Relaxed surfaces of Ca3Te5Sn (I-4m2)

Miller indices refer to the conventional cell with roughly a = 4.5 Å, c = 32.4 Å. A slab's termination, or an adsorbate's site, needn't be the most stable one. Unless it was free, the lattice is the bulk crystal's, which may come from another functional.

A (001) slab (3 Ca, 1 Sn and 5 Te atoms), relaxed in r2SCAN with the first 2 atoms held:
9
Lattice="4.4251 0 0 0 4.4251 0 0 0 28.2481" pbc="T T F"
Te 0 0 14.179
Ca 2.213 2.213 14.334
Te 0 0 7.499
Sn 2.213 0 9.228
Te 2.213 2.213 10.943
Ca 0 0 17.458
Te 2.213 2.213 17.456
Ca 2.213 2.213 20.564
Te 0 0 20.739
